Relaxed surfaces of Pt3Ga3Ge4 (Im-3m)

Miller indices refer to the conventional cell with roughly a = 8.8 Å. A slab's termination, or an adsorbate's site, needn't be the most stable one. Unless it was free, the lattice is the bulk crystal's, which may come from another functional.

A (111) slab (30 Ga, 40 Ge and 30 Pt atoms), relaxed in r2SCAN:
100
Lattice="12.4684 0 0 6.2342 10.798 0 0 0 27.02" pbc="T T F"
Ge 0 0 7.265
Ge 12.468 4.904 7.916
Ge 10.481 8.346 7.916
Ge 14.455 8.346 7.916
Pt 2.2 1.27 8.241
Pt 10.269 1.27 8.241
Pt 6.234 8.258 8.241
Ga 4.619 0.694 8.433
Ga 7.849 0.694 8.433
Ga 2.911 3.653 8.433
Ga 9.557 3.653 8.433
Ga 4.526 6.45 8.433
Ga 7.943 6.45 8.433
Ge 12.468 2.447 8.705
Ge 8.353 9.575 8.705
Ge 16.584 9.575 8.705
Pt 10.424 6.018 8.95
Pt 14.513 6.018 8.95
Pt 12.468 9.559 8.95
Ge 6.234 3.599 9.376
Ge 12.468 7.199 9.729
Pt 6.234 1.14 10.599
Pt 4.105 4.829 10.599
Pt 8.364 4.829 10.599
Ge 2.118 1.223 10.696
Ge 10.351 1.223 10.696
Ge 6.234 8.352 10.696
Ga 10.937 4.472 10.941
Ga 14 4.472 10.941
Ga 9.341 7.236 10.941
Ga 15.596 7.236 10.941
Ga 10.873 9.889 10.941
Ga 14.064 9.889 10.941
Ge 4.203 2.426 11.317
Ge 8.266 2.426 11.317
Ge 6.234 5.945 11.317
Pt 12.468 2.397 11.419
Pt 8.31 9.599 11.419
Pt 16.627 9.599 11.419
Ge 12.468 7.199 12.196
Ge 0 0 12.278
Ge 6.234 1.176 13.126
Ge 4.135 4.811 13.126
Ge 8.333 4.811 13.126
Pt 12.468 4.787 13.069
Pt 10.379 8.405 13.069
Pt 14.557 8.405 13.069
Ga 3.151 0 13.51
Ga 9.317 0 13.51
Ga 1.576 2.729 13.51
Ga 10.893 2.729 13.51
Ga 4.659 8.069 13.51
Ga 7.81 8.069 13.51
Ge 10.37 5.987 13.895
Ge 14.567 5.987 13.895
Ge 12.468 9.622 13.895
Pt 4.145 2.393 13.951
Pt 8.323 2.393 13.951
Pt 6.234 6.011 13.951
Ge 0 0 14.742
Ge 6.234 3.599 14.824
Pt 2.076 1.199 15.601
Pt 10.392 1.199 15.601
Pt 6.234 8.401 15.601
Ge 12.468 4.853 15.703
Ge 10.437 8.372 15.703
Ge 14.5 8.372 15.703
Ga 4.638 0.909 16.079
Ga 7.83 0.909 16.079
Ga 3.107 3.562 16.079
Ga 9.362 3.562 16.079
Ga 4.702 6.326 16.079
Ga 7.766 6.326 16.079
Ge 12.468 2.445 16.324
Ge 8.352 9.575 16.324
Ge 16.585 9.575 16.324
Pt 10.339 5.969 16.421
Pt 14.598 5.969 16.421
Pt 12.468 9.658 16.421
Ge 6.234 3.599 17.291
Ge 12.468 7.199 17.644
Pt 6.234 1.239 18.07
Pt 4.19 4.78 18.07
Pt 8.279 4.78 18.07
Ge 2.119 1.223 18.315
Ge 10.349 1.223 18.315
Ge 6.234 8.351 18.315
Ga 10.76 4.348 18.587
Ga 14.177 4.348 18.587
Ga 9.145 7.145 18.587
Ga 15.792 7.145 18.587
Ga 10.853 10.104 18.587
Ga 14.083 10.104 18.587
Pt 12.468 2.54 18.779
Pt 8.434 9.528 18.779
Pt 16.503 9.528 18.779
Ge 4.247 2.452 19.104
Ge 8.221 2.452 19.104
Ge 6.234 5.894 19.104
Ge 0 0 19.755

A (111) slab (30 Ga, 40 Ge and 30 Pt atoms), relaxed in r2SCAN with the first 34 atoms held:
100
Lattice="12.4684 0 0 6.2342 10.798 0 0 0 26.142" pbc="T T F"
Ge 6.234 3.599 11.322
Ge 12.468 7.199 11.397
Ge 2.108 1.217 12.22
Pt 6.234 1.189 12.2
Ge 10.36 1.217 12.22
Pt 4.147 4.804 12.2
Pt 8.322 4.804 12.2
Ge 6.234 8.363 12.22
Ga 10.91 4.499 12.632
Ga 14.027 4.499 12.632
Ga 9.351 7.199 12.632
Ga 15.586 7.199 12.632
Ga 10.91 9.898 12.632
Ga 14.027 9.898 12.632
Ge 4.126 2.382 13.044
Ge 8.343 2.382 13.044
Ge 6.234 6.034 13.044
Pt 12.468 2.41 13.064
Pt 8.322 9.593 13.064
Pt 16.615 9.593 13.064
Ge 0 0 13.942
Ge 12.468 7.199 13.867
Pt 12.468 4.788 14.745
Pt 10.381 8.404 14.745
Pt 14.556 8.404 14.745
Ge 6.234 1.165 14.765
Ge 4.126 4.817 14.765
Ge 8.343 4.817 14.765
Ga 3.117 0 15.177
Ga 9.351 0 15.177
Ga 1.559 2.699 15.177
Ga 10.91 2.699 15.177
Ga 4.676 8.098 15.177
Ga 7.793 8.098 15.177
Ge 6.234 1.159 7.312
Ge 4.12 4.82 7.312
Ge 8.348 4.82 7.312
Pt 12.468 4.517 7.38
Pt 10.146 8.54 7.38
Pt 14.791 8.54 7.38
Ga 3.239 0.111 7.522
Ga 9.23 0.111 7.522
Ga 1.715 2.749 7.522
Ga 10.753 2.749 7.522
Ga 4.711 7.938 7.522
Ga 7.758 7.938 7.522
Ge 10.562 6.098 7.695
Ge 14.375 6.098 7.695
Ge 12.468 9.4 7.695
Pt 4.2 2.425 8.074
Pt 8.268 2.425 8.074
Pt 6.234 5.948 8.074
Ge 0 0 8.418
Ge 6.234 3.599 8.87
Pt 2.134 1.232 9.721
Pt 10.334 1.232 9.721
Pt 6.234 8.333 9.721
Ge 12.468 4.751 9.804
Ge 10.348 8.423 9.804
Ge 14.588 8.423 9.804
Ga 4.694 0.854 10.064
Ga 7.775 0.854 10.064
Ga 3.086 3.638 10.064
Ga 9.382 3.638 10.064
Ga 4.627 6.306 10.064
Ga 7.842 6.306 10.064
Ge 12.468 2.336 10.431
Ge 8.257 9.63 10.431
Ge 16.68 9.63 10.431
Pt 10.389 5.998 10.5
Pt 14.548 5.998 10.5
Pt 12.468 9.6 10.5
Pt 4.113 2.374 15.505
Pt 8.356 2.374 15.505
Pt 6.234 6.049 15.505
Ge 10.383 5.995 15.521
Ge 14.554 5.995 15.521
Ge 12.468 9.607 15.521
Ge 6.234 3.599 16.334
Ge 0 0 16.405
Pt 2.068 1.194 17.2
Pt 10.4 1.194 17.2
Pt 6.234 8.41 17.2
Ge 12.468 4.784 17.474
Ge 10.377 8.406 17.474
Ge 14.56 8.406 17.474
Ga 4.653 1.029 17.898
Ga 7.816 1.029 17.898
Ga 3.217 3.515 17.898
Ga 9.251 3.515 17.898
Pt 10.219 5.9 17.939
Pt 14.718 5.9 17.939
Ga 4.799 6.254 17.898
Ga 7.67 6.254 17.898
Pt 12.468 9.796 17.939
Ge 12.468 2.301 18.11
Ge 8.227 9.647 18.11
Ge 16.71 9.647 18.11
Ge 6.234 3.599 18.77
Ge 12.468 7.199 18.891

A (211) slab (18 Ga, 24 Ge and 18 Pt atoms), relaxed in r2SCAN:
60
Lattice="7.6353 0 0 0 12.4684 0 0 0 25.018" pbc="T T F"
Ga 0.843 2.696 7.306
Ge 2.698 12.409 7.273
Ga 3.871 4.511 8.11
Ga 3.832 7.859 8.099
Ge 5.906 10.438 8.092
Ge 0.658 6.257 8.171
Ge 5.964 1.983 8.295
Pt 3.445 1.979 8.5
Pt 5.677 6.21 8.48
Pt 3.417 10.353 8.484
Ga 0.972 10.761 9.049
Ge 6.775 4.144 9.419
Ge 6.734 8.344 9.389
Pt 1.702 4.007 9.52
Pt 1.692 8.323 9.529
Ge 4.284 12.379 9.607
Pt 6.777 12.43 9.615
Ga 1.288 1.361 9.8
Ge 2.483 6.18 10.559
Ga 3.846 3.084 10.753
Ga 3.815 9.352 10.751
Ge 4.964 6.247 10.857
Ga 6.361 1.58 11.601
Ga 6.469 10.842 11.58
Ge 0.83 4.089 11.885
Pt 5.945 4.157 11.918
Ge 0.861 8.319 11.904
Pt 5.932 8.324 11.923
Ge 3.326 12.443 11.889
Pt 0.793 0.072 12.028
Pt 1.752 6.162 12.99
Ge 1.715 2.145 13.133
Pt 4.236 2.077 13.1
Ge 6.855 6.259 13.129
Ge 1.684 10.384 13.114
Pt 4.248 10.379 13.095
Ga 3.82 4.654 13.417
Ga 3.712 7.861 13.438
Ge 5.216 12.456 14.161
Ga 6.334 3.15 14.265
Ga 6.366 9.351 14.267
Ge 0.062 0.054 14.459
Ga 1.257 4.873 15.218
Pt 3.404 6.273 15.403
Ge 5.897 6.323 15.411
Pt 0.843 2.227 15.498
Pt 0.853 10.38 15.489
Ge 3.406 2.09 15.599
Ge 3.446 10.358 15.629
Ga 1.573 7.942 15.969
Pt 4.503 0.025 16.538
Pt 6.736 4.255 16.518
Pt 6.763 8.35 16.534
Ge 4.216 4.251 16.723
Ge 1.887 12.446 16.847
Ga 6.309 1.723 16.908
Ge 4.274 8.265 16.926
Ga 6.349 10.843 16.919
Ga 1.702 3.538 17.712
Ge 7.483 6.294 17.745

A (110) slab (12 Ga, 16 Ge and 12 Pt atoms), relaxed in r2SCAN with the first 16 atoms held:
40
Lattice="7.6353 0 0 -2.5451 7.1986 0 0 0 25.1299" pbc="T T F"
Ga 6.363 0.9 10.227
Ga -1.273 6.299 10.227
Pt 0.841 1.189 11.786
Ge 3.406 1.165 11.786
Ge -0.037 3.599 11.786
Ge 5.127 3.599 11.786
Ge 1.684 6.034 11.786
Pt 4.249 6.01 11.786
Ga 6.363 0.9 13.344
Ga -1.273 6.299 13.344
Ge 1.684 2.382 13.894
Pt 4.249 2.394 13.873
Pt 0.841 4.804 13.873
Ge 3.406 4.817 13.894
Ga 3.818 0 14.903
Ga -1.273 3.599 14.903
Ga 3.841 2.683 7.005
Ga 1.249 4.516 7.005
Ge 0.848 1.2 7.427
Ge 4.242 5.999 7.427
Pt 6.014 1.147 7.789
Pt -0.923 6.052 7.789
Ga 3.818 0 8.516
Ga -1.273 3.599 8.516
Ge 1.701 2.406 9.567
Ge 3.389 4.793 9.567
Pt 4.288 2.367 9.758
Pt 0.802 4.832 9.758
Ge 0.838 1.185 15.87
Pt 5.95 1.192 15.884
Pt -0.86 6.007 15.884
Ge 4.253 6.014 15.87
Ga 3.979 2.585 16.652
Ga 1.111 4.613 16.652
Pt 1.717 2.428 17.75
Pt 3.374 4.771 17.75
Ge 2.405 0.022 18.152
Ge -0.781 2.275 18.152
Ge 5.871 4.924 18.152
Ge 2.685 7.177 18.152

A (321) slab (30 Ga, 40 Ge and 30 Pt atoms), relaxed in r2SCAN:
100
Lattice="7.6353 0 0 -2.5451 19.0458 0 0 0 25.2391" pbc="T T F"
Ge 0.755 1.638 7.079
Ge -1.244 14.314 7.1
Ga 3.836 9.351 7.186
Ga 3.755 15.517 7.164
Pt 1.407 14.604 7.313
Pt 5.974 1.744 7.446
Ga 6.369 4.275 7.402
Ge 4.161 18.4 7.665
Ge 3.232 5.914 7.773
Ge 5.056 12.191 7.838
Ge 2.342 12.297 7.812
Ga 0.819 16.888 7.925
Ga 6.407 7.577 8.043
Ga 3.655 1.066 8.143
Pt 0.593 5.88 8.064
Pt -0.968 18.621 8.133
Ge 0.822 10.196 8.413
Ge 1.684 3.619 8.504
Pt 4.241 3.597 8.743
Pt 5.928 10.009 8.835
Ga -1.921 16.492 9.111
Ge 1.701 7.853 9.269
Pt 4.264 7.778 9.561
Ge 0.772 14.093 9.583
Pt -1.724 13.986 9.665
Ga 6.349 2.36 9.76
Ge 3.415 18.096 10.14
Ge 5.019 5.474 10.196
Ga 3.749 10.245 10.226
Ga 1.282 0.657 10.329
Pt 1.655 11.818 10.35
Pt 0.851 18.195 10.263
Ge -0.115 5.414 10.378
Ge -0.872 11.76 10.355
Ga 3.706 13.315 10.665
Ga 6.395 8.511 10.882
Ge 3.36 3.158 11.038
Ge 1.735 15.934 11.016
Pt 0.829 3.168 11.052
Pt 4.261 15.829 11.151
Pt 6.789 0.906 11.848
Ge 4.255 0.951 11.78
Pt 0.859 7.294 11.792
Ge 3.388 7.286 11.854
Ga 1.26 9.84 11.968
Ga -1.257 14.668 12.068
Ga 6.348 3.372 12.594
Ge 1.729 5.002 12.614
Pt 4.281 4.995 12.612
Pt 3.354 11.33 12.627
Ge 5.906 11.323 12.625
Ga 1.288 12.953 12.645
Ge -0.012 17.692 12.61
Ge 5.102 17.678 12.629
Ga 1.257 1.657 13.171
Ga 6.375 6.485 13.271
Pt -0.859 9.031 13.448
Ge 4.247 9.039 13.385
Pt 0.846 15.419 13.391
Ge 3.38 15.374 13.459
Pt 3.375 0.496 14.088
Ge 5.9 0.391 14.223
Pt -0.829 13.157 14.187
Ge 4.276 13.167 14.201
Ga 1.24 7.814 14.358
Ga 3.93 3.01 14.574
Pt 5.98 4.507 14.889
Ge 0.872 4.565 14.884
Ge 0.115 10.911 14.861
Ga -1.282 15.668 14.911
Ga 3.887 6.08 15.013
Ge 2.616 10.851 15.043
Pt 4.239 17.176 14.976
Ge 1.675 17.275 15.099
Ga 1.286 13.965 15.479
Pt 1.724 2.339 15.574
Ge 6.863 2.232 15.657
Pt 3.371 8.547 15.678
Ge 5.934 8.472 15.97
Ga -0.624 18.879 16.128
Pt 1.707 6.315 16.404
Pt 3.395 12.728 16.496
Ge -1.684 12.706 16.735
Ge 6.813 6.129 16.826
Ga 3.981 15.259 17.096
Pt -1.577 16.75 17.106
Ga 1.228 8.748 17.196
Pt -0.593 10.445 17.175
Ga 4.271 18.483 17.314
Ge 5.293 4.028 17.427
Ge 2.579 4.134 17.402
Ge 4.403 10.411 17.466
Ge 0.929 16.97 17.574
Ga 1.266 12.05 17.837
Pt 1.661 14.581 17.793
Pt 6.228 1.721 17.926
Ga 3.88 0.808 18.076
Ge 1.244 2.011 18.139
Ga 3.799 6.974 18.053
Ge -0.755 14.687 18.16
